Relaxed crystal structures

AuBe5 (F-43m), relaxed in PBE:
{"group": "F-43m", "cell": {"a": 6.114}, "sites": [["Au", "4a", 0, 0, 0], ["Be", "4c", 0.25, 0.25, 0.25], ["Be", "16e", 0.6246, 0.6246, 0.6246]]}

CoBe5 (F-43m), relaxed in PBE:
{"group": "F-43m", "cell": {"a": 5.783}, "sites": [["Co", "4a", 0, 0, 0], ["Be", "4c", 0.25, 0.25, 0.25], ["Be", "16e", 0.6256, 0.6256, 0.6256]]}

FeBe4Al (F-43m), relaxed in PBE:
{"group": "F-43m", "cell": {"a": 5.995}, "sites": [["Fe", "4a", 0, 0, 0], ["Al", "4c", 0.25, 0.25, 0.25], ["Be", "16e", 0.6268, 0.6268, 0.6268]]}

FeBe5 (F-43m), relaxed in PBE:
{"group": "F-43m", "cell": {"a": 5.826}, "sites": [["Fe", "4a", 0, 0, 0], ["Be", "4c", 0.25, 0.25, 0.25], ["Be", "16e", 0.6259, 0.6259, 0.6259]]}

FeBe5 (F-43m), no spin, relaxed in PBE:
{"group": "F-43m", "cell": {"a": 5.804}, "sites": [["Fe", "4a", 0, 0, 0], ["Be", "4c", 0.25, 0.25, 0.25], ["Be", "16e", 0.6263, 0.6263, 0.6263]]}

NiBe5 (F-43m), relaxed in PBE:
{"group": "F-43m", "cell": {"a": 5.802}, "sites": [["Ni", "4a", 0, 0, 0], ["Be", "4c", 0.25, 0.25, 0.25], ["Be", "16e", 0.6253, 0.6253, 0.6253]]}

Be5Al (F-43m), relaxed in PBE:
{"group": "F-43m", "cell": {"a": 6.063}, "sites": [["Al", "4a", 0, 0, 0], ["Be", "4c", 0.25, 0.25, 0.25], ["Be", "16e", 0.6248, 0.6248, 0.6248]]}

ScTiBe4 (F-43m), relaxed in PBE:
{"group": "F-43m", "cell": {"a": 6.598}, "sites": [["Ti", "4a", 0, 0, 0], ["Sc", "4c", 0.25, 0.25, 0.25], ["Be", "16e", 0.6267, 0.6267, 0.6267]]}

CoBe4Al (F-43m), relaxed in PBE:
{"group": "F-43m", "cell": {"a": 5.965}, "sites": [["Co", "4a", 0, 0, 0], ["Al", "4c", 0.25, 0.25, 0.25], ["Be", "16e", 0.626, 0.626, 0.626]]}

FeBe4Si (F-43m), relaxed in PBE:
{"group": "F-43m", "cell": {"a": 5.844}, "sites": [["Fe", "4a", 0, 0, 0], ["Si", "4c", 0.25, 0.25, 0.25], ["Be", "16e", 0.6257, 0.6257, 0.6257]]}
